Relaxed structures from a DFT study of La in place of Hf paired with a vacancy of O at the 180° domain wall on (100) in polar orthorhombic (Pca21) HfO2

They can include metastable forms and reference structures, such as a clean host or a free molecule. Learned potentials proposed many of the starting structures, and made any amorphous part.

The defect with the wall at one place (Hf63LaO127, charge +1), relaxed in r2SCAN+rVV10:
191
Lattice="5.0433 5.0175 0 -5.0433 5.0175 0 0.0001 -0.3324 41.897" pbc="T T T"
O -1.295 3.882 0.111
O 3.748 3.882 0.111
O -3.846 6.083 0.472
O 1.197 6.083 0.471
Hf -0.201 2.43 1.145
Hf -0.201 7.447 1.145
Hf -2.681 4.759 1.47
Hf 2.362 4.759 1.47
O -1.013 5.837 2.089
O 4.03 5.837 2.089
O 1.094 3.396 2.484
O 1.094 8.414 2.484
O -1.432 3.42 2.714
O -1.432 8.438 2.713
O -3.454 5.786 3.182
O 1.589 5.786 3.182
Hf -0.175 4.781 3.752
Hf -0.175 9.798 3.752
Hf 2.365 2.418 4.082
Hf 2.365 7.435 4.082
O -0.875 1.443 4.643
O -0.875 6.46 4.643
O 1.117 3.801 5.114
O 1.117 8.819 5.115
O -1.406 3.804 5.314
O 3.638 3.804 5.314
O -3.375 6.462 5.83
O 1.669 6.462 5.83
Hf -0.138 2.448 6.362
Hf -0.139 7.465 6.362
Hf -2.65 4.78 6.694
Hf 2.394 4.78 6.694
O -0.827 5.765 7.232
O 4.216 5.765 7.232
O 1.144 3.415 7.744
O 1.145 8.432 7.745
O -1.375 3.414 7.923
O -1.376 8.431 7.922
O -3.331 5.769 8.455
O 1.712 5.769 8.455
Hf -0.11 4.786 8.968
Hf -0.111 9.803 8.968
Hf 2.417 2.448 9.304
Hf 2.418 7.466 9.305
O -0.793 1.472 9.84
O -0.793 6.49 9.839
O -3.874 3.824 10.364
O 1.169 3.823 10.361
O -1.352 3.824 10.534
O 3.691 3.826 10.53
O -3.304 6.491 11.073
O 1.739 6.493 11.072
Hf -0.084 2.46 11.576
Hf -0.085 7.478 11.574
Hf -2.601 4.792 11.913
Hf 2.442 4.794 11.911
O -0.768 5.775 12.447
O -0.771 0.761 12.455
O 1.192 3.428 12.972
O 1.191 8.442 12.981
O -1.328 8.442 13.139
O -1.326 3.428 13.152
O -3.279 5.777 13.684
O 1.764 5.778 13.684
Hf -0.061 4.802 14.182
Hf -0.061 9.813 14.182
Hf -2.582 2.465 14.523
Hf 2.464 2.462 14.513
O -0.748 1.476 15.077
O -0.75 6.505 15.057
O -3.827 3.842 15.6
O 1.213 3.83 15.575
O 3.74 3.845 15.749
O -1.309 3.824 15.778
O -3.265 6.496 16.292
O 1.776 6.508 16.285
Hf -0.033 2.47 16.79
Hf -0.043 7.484 16.792
Hf -2.555 4.808 17.141
Hf 2.48 4.813 17.11
O -0.72 5.768 17.641
O -0.771 0.811 17.725
O 1.236 3.465 18.163
O 1.237 8.453 18.232
O -1.294 8.426 18.342
O -1.265 3.453 18.45
O -3.326 5.834 18.869
O 1.805 5.82 18.882
Hf 0.018 4.829 19.405
Hf -0.035 9.831 19.382
Hf 2.44 2.475 19.703
Hf -2.511 2.498 19.793
O -0.948 6.345 20.234
O -0.653 1.457 20.498
O 1.161 3.75 20.811
O 3.696 3.927 20.841
O -3.724 3.961 20.82
O -1.27 3.801 21.203
O 1.738 6.381 21.346
O -3.128 6.62 21.696
La -0.101 7.428 22.103
Hf 0.016 2.432 22.224
Hf 2.533 4.806 22.209
Hf -2.522 4.808 22.404
O 3.526 6.262 23.169
O 1.179 4.071 23.527
O -3.693 3.618 23.644
O -1.127 5.977 23.553
O 3.707 3.68 23.744
O -1.192 3.517 23.76
O 0.976 1.253 24.019
Hf 2.538 2.363 24.801
Hf -2.372 2.392 24.875
Hf 0.027 9.724 25.039
Hf -0.158 4.708 25.08
O 3.308 5.695 25.64
O -1.871 5.721 25.782
O 1.252 3.323 26.113
O 1.289 8.369 26.143
O -1.238 3.384 26.329
O -1.236 8.363 26.316
O 0.803 5.838 26.534
O 0.686 0.677 26.798
Hf 2.552 4.702 27.351
Hf -2.55 4.737 27.455
Hf 0.034 2.355 27.733
Hf 0.03 7.404 27.706
O 3.239 6.416 28.195
O -1.762 6.41 28.252
O 1.272 3.76 28.715
O -3.79 3.732 28.776
O -1.246 3.731 28.926
O 3.804 3.759 28.904
O 0.765 1.373 29.414
O 0.758 6.359 29.359
Hf -2.489 2.366 29.995
Hf 2.572 2.394 29.999
Hf 0.033 4.71 30.329
Hf 0.037 9.728 30.343
O -1.774 5.708 30.825
O 3.269 5.697 30.816
O 1.3 3.348 31.348
O 1.3 8.353 31.357
O -1.219 3.35 31.529
O -1.217 8.37 31.527
O 0.753 0.688 32.04
O 0.757 5.714 32.023
Hf -2.462 4.721 32.606
Hf 2.577 4.724 32.607
Hf 0.06 2.384 32.941
Hf 0.063 7.401 32.946
O -1.756 6.418 33.433
O 3.284 6.42 33.43
O -3.719 3.761 33.967
O 1.323 3.761 33.962
O -1.194 3.753 34.145
O 3.848 3.754 34.143
O 0.78 1.404 34.649
O 0.784 6.416 34.645
Hf -2.442 2.394 35.219
Hf 2.6 2.393 35.217
Hf -4.957 4.726 35.548
Hf 0.086 4.725 35.549
O -1.72 5.725 36.054
O 3.323 5.725 36.053
O 1.352 3.365 36.574
O 1.352 8.382 36.575
O -1.17 3.374 36.774
O -1.17 8.391 36.773
O 0.826 0.715 37.237
O 0.826 5.734 37.237
Hf -2.418 4.753 37.831
Hf 2.626 4.753 37.83
Hf 0.122 2.389 38.16
Hf 0.122 7.407 38.159
O -1.642 1.389 38.7
O -1.642 6.406 38.7
O -3.666 3.753 39.176
O 1.377 3.753 39.176
O -1.147 3.774 39.405
O 3.896 3.775 39.405
O 0.965 1.33 39.79
O 0.965 6.348 39.789
Hf -2.417 2.416 40.441
Hf 2.626 2.417 40.441
Hf -4.894 4.745 40.767
Hf 0.149 4.745 40.767
O -1.243 1.094 41.407
O -1.243 6.112 41.407
O 1.242 3.29 41.779
O 1.242 8.307 41.779

The defect with the wall at one place (Hf63LaO127, charge +1), relaxed in r2SCAN+rVV10:
191
Lattice="5.0433 5.0175 0 -5.0433 5.0175 0 0.0001 -0.3324 41.897" pbc="T T T"
O -1.309 3.852 0.109
O 3.735 3.852 0.109
O -3.859 6.048 0.474
O 1.184 6.049 0.474
Hf -0.221 2.389 1.145
Hf -0.221 7.407 1.145
Hf -2.699 4.714 1.474
Hf 2.344 4.714 1.474
O -1.026 5.789 2.088
O 4.017 5.789 2.088
O 1.08 3.341 2.483
O 1.08 8.359 2.483
O -1.448 3.37 2.712
O -1.448 8.387 2.712
O -3.469 5.728 3.184
O 1.574 5.728 3.184
Hf -0.186 4.717 3.756
Hf -0.186 9.734 3.756
Hf 2.357 2.355 4.086
Hf 2.357 7.373 4.086
O -0.886 1.376 4.644
O -0.886 6.393 4.644
O 1.107 3.73 5.115
O 1.107 8.748 5.115
O -1.413 3.732 5.316
O 3.63 3.732 5.316
O -3.38 6.387 5.831
O 1.663 6.387 5.831
Hf -0.146 2.368 6.368
Hf -0.146 7.386 6.368
Hf -2.656 4.703 6.7
Hf 2.387 4.703 6.699
O -0.829 5.681 7.234
O 4.214 5.681 7.235
O 1.142 3.327 7.745
O 1.143 8.345 7.746
O -1.38 3.327 7.926
O -1.38 8.344 7.924
O -3.336 5.679 8.458
O 1.708 5.679 8.459
Hf -0.11 4.687 8.974
Hf -0.11 9.705 8.974
Hf 2.419 2.353 9.311
Hf 2.42 7.371 9.312
O -0.793 1.371 9.843
O -0.794 6.389 9.841
O 1.169 3.72 10.365
O 1.17 8.737 10.366
O -1.349 3.719 10.538
O 3.694 3.721 10.535
O -3.298 6.384 11.076
O 1.746 6.384 11.077
Hf -0.081 2.346 11.583
Hf -0.081 7.364 11.581
Hf -2.596 4.683 11.921
Hf 2.446 4.683 11.919
O -0.756 5.655 12.452
O 4.282 5.659 12.457
O 1.199 3.306 12.979
O 1.201 8.32 12.981
O -1.322 8.321 13.142
O -1.321 3.306 13.155
O -3.269 5.653 13.69
O 1.773 5.652 13.697
Hf -0.051 4.67 14.192
Hf -0.05 9.68 14.189
Hf -2.567 7.355 14.524
Hf 2.476 7.352 14.53
O -0.728 1.348 15.072
O -0.735 6.376 15.06
O -3.817 3.698 15.597
O 1.224 3.698 15.59
O -1.292 3.683 15.775
O 3.746 3.716 15.755
O -3.246 6.358 16.299
O 1.814 6.37 16.316
Hf -0.019 2.321 16.791
Hf -0.024 7.337 16.804
Hf -2.537 4.657 17.144
Hf 2.501 4.67 17.134
O -0.666 5.595 17.639
O -0.739 0.646 17.709
O 1.252 3.309 18.184
O 1.258 8.301 18.219
O -1.272 8.273 18.322
O -1.27 3.289 18.442
O -3.253 5.657 18.877
O 1.844 5.648 19.008
Hf 0.015 4.63 19.422
Hf 0.009 9.666 19.38
Hf 2.486 2.326 19.692
Hf -2.436 2.32 19.832
O -0.833 6.225 20.206
O -0.562 1.375 20.369
O 1.234 3.647 20.844
O 3.74 3.743 20.812
O -3.699 3.751 20.807
O -1.227 3.648 21.218
O -3.07 6.443 21.608
O 2.057 6.356 21.712
La -0.054 7.222 22.12
Hf 0.081 2.242 22.203
Hf 2.624 4.572 22.251
Hf -2.566 4.66 22.383
O 4.334 5.482 22.885
O -0.979 5.521 23.363
O 1.215 3.822 23.569
O 1.341 8.49 23.692
O -1.346 8.336 23.8
O -1.171 2.978 23.878
O -3.759 6.097 23.994
Hf 4.979 4.767 24.822
Hf 2.41 2.38 24.979
Hf -0.246 4.548 24.981
Hf 2.393 7.4 25.137
O 3.196 5.615 25.399
O -1.743 5.755 25.773
O 1.149 3.442 26.19
O 1.154 8.566 26.218
O 0.875 6.026 26.318
O -1.374 3.405 26.387
O -1.321 8.444 26.38
O 0.695 0.883 26.645
Hf 2.496 4.764 27.33
Hf -2.634 4.85 27.434
Hf -0.01 2.429 27.747
Hf -0.024 7.472 27.677
O 3.204 6.466 28.127
O -1.807 6.486 28.244
O 1.248 3.824 28.722
O -3.827 3.787 28.77
O -1.291 3.791 28.936
O 3.773 3.815 28.917
O 0.732 6.391 29.301
O 0.741 1.402 29.375
Hf -2.532 2.419 29.976
Hf 2.547 2.451 29.999
Hf -0.001 4.761 30.323
Hf 0.007 9.77 30.336
O -1.797 5.765 30.822
O 3.24 5.753 30.795
O 1.264 3.386 31.339
O 1.269 8.386 31.345
O -1.251 3.396 31.526
O -1.246 8.42 31.529
O 0.732 0.729 32.026
O 0.736 5.761 32.005
Hf -2.491 4.755 32.601
Hf 2.546 4.763 32.6
Hf 0.031 2.42 32.935
Hf 0.034 7.435 32.946
O -1.776 6.445 33.429
O 3.262 6.448 33.422
O -3.743 3.788 33.959
O 1.299 3.789 33.952
O -1.221 3.778 34.142
O 3.821 3.78 34.141
O 0.755 1.426 34.639
O 0.761 6.437 34.635
Hf -2.463 2.411 35.217
Hf 2.578 2.409 35.215
Hf -4.979 4.746 35.545
Hf 0.064 4.744 35.547
O 3.301 5.74 36.049
O -1.742 5.74 36.05
O 1.329 3.376 36.568
O 1.329 8.393 36.569
O -1.189 3.385 36.77
O -1.19 8.403 36.77
O 0.809 0.724 37.23
O 0.809 5.742 37.23
Hf -2.439 4.755 37.831
Hf 2.604 4.755 37.83
Hf 0.103 2.39 38.16
Hf 0.102 7.408 38.159
O -1.657 1.387 38.693
O -1.658 6.404 38.693
O -3.68 3.744 39.174
O 1.363 3.744 39.174
O -1.164 3.769 39.403
O 3.879 3.769 39.403
O 0.949 1.316 39.785
O 0.949 6.334 39.784
Hf -2.43 2.4 40.44
Hf 2.613 2.401 40.44
Hf -4.905 4.725 40.77
Hf 0.138 4.725 40.77
O -1.26 1.069 41.4
O -1.26 6.086 41.4
O 1.226 3.259 41.778
O 1.226 8.276 41.778

The defect with the wall at one place (Hf63LaO127, charge +1), relaxed in r2SCAN+rVV10:
191
Lattice="5.0433 5.0175 0 -5.0433 5.0175 0 0.0001 -0.3324 41.897" pbc="T T T"
O -1.335 3.937 0.104
O 3.709 3.937 0.104
O -3.883 6.136 0.462
O 1.16 6.136 0.462
Hf -0.241 2.48 1.142
Hf -0.241 7.497 1.142
Hf -2.718 4.808 1.469
Hf 2.325 4.808 1.469
O -1.045 5.881 2.084
O 3.998 5.881 2.084
O 1.063 3.435 2.475
O 1.063 8.453 2.475
O -1.465 3.464 2.71
O -1.465 8.482 2.71
O -3.486 5.824 3.178
O 1.557 5.824 3.178
Hf -0.199 4.81 3.755
Hf 4.844 4.81 3.755
Hf 2.346 2.448 4.085
Hf 2.346 7.465 4.085
O -0.898 1.47 4.644
O -0.897 6.487 4.644
O 1.098 3.825 5.11
O 1.098 8.843 5.11
O -1.422 3.826 5.317
O 3.621 3.826 5.316
O -3.39 6.481 5.83
O 1.654 6.481 5.83
Hf -0.151 2.466 6.369
Hf -0.151 7.484 6.369
Hf -2.659 4.802 6.702
Hf 2.384 4.802 6.702
O -0.834 5.78 7.237
O 4.209 5.78 7.237
O 1.14 3.427 7.744
O 1.14 8.444 7.745
O -1.382 3.428 7.929
O -1.382 8.445 7.928
O -3.337 5.781 8.46
O 1.706 5.781 8.461
Hf -0.109 4.788 8.979
Hf -0.109 9.805 8.979
Hf 2.422 2.452 9.317
Hf 2.423 7.47 9.318
O -0.79 1.472 9.849
O -0.79 6.49 9.848
O -3.868 3.822 10.369
O 1.175 3.821 10.366
O -1.343 3.82 10.544
O 3.7 3.822 10.542
O -3.293 6.484 11.082
O 1.751 6.486 11.083
Hf -0.072 2.452 11.591
Hf -0.073 7.469 11.589
Hf -2.586 4.787 11.93
Hf 2.457 4.788 11.928
O -0.751 0.747 12.467
O -0.749 5.761 12.461
O 1.212 3.413 12.982
O 1.212 8.427 12.99
O -1.309 3.412 13.164
O -1.309 8.429 13.154
O -3.258 5.761 13.7
O 1.787 5.762 13.704
Hf -0.035 4.777 14.203
Hf -0.036 9.788 14.2
Hf -2.551 2.441 14.543
Hf 2.495 2.441 14.537
O -0.717 1.452 15.088
O -0.713 6.484 15.073
O -3.798 3.808 15.613
O 1.247 3.805 15.59
O -1.274 3.797 15.786
O 3.769 3.819 15.771
O -3.224 6.462 16.313
O 1.827 6.481 16.329
Hf 0.005 2.436 16.806
Hf -0.003 7.451 16.82
Hf 2.534 4.786 17.148
Hf -2.519 4.764 17.159
O -0.7 0.762 17.735
O -0.665 5.719 17.66
O 1.288 3.421 18.173
O 1.281 8.41 18.249
O -1.237 3.389 18.447
O -1.237 8.404 18.352
O -3.227 5.758 18.909
O 1.886 5.758 19.003
Hf 0.045 4.738 19.422
Hf 0.025 9.788 19.424
Hf 2.546 2.417 19.705
Hf -2.454 2.446 19.837
O -0.733 6.377 20.23
O -0.587 1.454 20.468
O 1.283 3.713 20.776
O 3.795 3.839 20.884
O -3.71 3.864 20.858
O -1.174 3.846 21.159
O -3.024 6.52 21.612
O 2.003 6.537 21.658
Hf 0.153 2.426 22.228
Hf 2.632 4.765 22.216
La -0.094 7.288 22.222
Hf -2.522 4.709 22.38
O -0.958 0.822 23.138
O 1.011 4.244 23.264
O -1.226 3.321 23.716
O -3.741 3.7 23.715
O -1.336 5.879 23.726
O 3.567 3.559 23.835
O 1.174 1.455 23.977
Hf -0.058 -0.038 24.804
Hf -0.083 4.719 24.932
Hf -2.519 2.531 25.09
Hf -2.387 7.256 25.099
O 1.554 5.84 25.563
O -1.041 1.352 25.876
O 1.149 3.44 26.095
O -0.91 6.258 26.161
O -1.362 3.763 26.319
O 3.709 3.797 26.343
O 1.172 8.443 26.306
O -3.751 5.993 26.482
Hf 2.379 4.885 27.319
Hf -0.056 2.356 27.52
Hf -2.563 4.83 27.571
Hf -0.196 7.616 27.696
O 3.116 6.554 28.158
O -1.883 6.555 28.347
O 1.213 3.844 28.636
O -3.841 3.878 28.823
O -1.26 3.771 28.935
O 3.729 3.878 28.919
O 0.709 6.405 29.142
O 0.642 1.437 29.256
Hf -2.559 2.473 29.971
Hf 2.444 2.512 29.994
Hf -0.035 -0.187 30.337
Hf -0.045 4.828 30.272
O -1.847 5.817 30.804
O 3.193 5.809 30.792
O 1.181 3.475 31.314
O 1.207 8.449 31.343
O -1.307 3.463 31.516
O 3.728 3.467 31.52
O 0.697 5.855 31.947
O 0.71 0.834 31.981
Hf -2.534 4.823 32.585
Hf 2.488 4.839 32.585
Hf -0.024 2.498 32.925
Hf -0.017 7.51 32.926
O -1.818 6.509 33.418
O 3.221 6.515 33.41
O -3.796 3.865 33.944
O 1.245 3.862 33.932
O -1.271 3.848 34.133
O 3.769 3.851 34.131
O 0.711 1.497 34.618
O 0.724 6.502 34.607
Hf -2.512 2.484 35.206
Hf 2.531 2.481 35.201
Hf 0.018 -0.198 35.533
Hf 0.019 4.82 35.537
O -1.78 5.82 36.04
O 3.261 5.82 36.038
O -3.758 3.452 36.555
O 1.286 3.455 36.552
O -1.232 3.463 36.763
O -1.232 8.48 36.762
O 0.772 0.803 37.214
O 0.771 5.823 37.213
Hf -2.479 4.835 37.822
Hf 2.565 4.834 37.821
Hf 0.065 2.468 38.15
Hf 0.064 7.487 38.151
O -1.69 1.462 38.685
O -1.691 6.48 38.686
O -3.716 3.822 39.163
O 1.328 3.821 39.161
O -1.199 3.846 39.398
O 3.844 3.847 39.397
O 0.918 1.395 39.771
O 0.919 6.412 39.771
Hf -2.462 2.479 40.435
Hf 2.581 2.48 40.435
Hf 0.107 -0.21 40.763
Hf 0.107 4.807 40.762
O -1.286 1.155 41.395
O -1.286 6.172 41.395
O 1.2 3.346 41.768
O 1.2 8.364 41.768
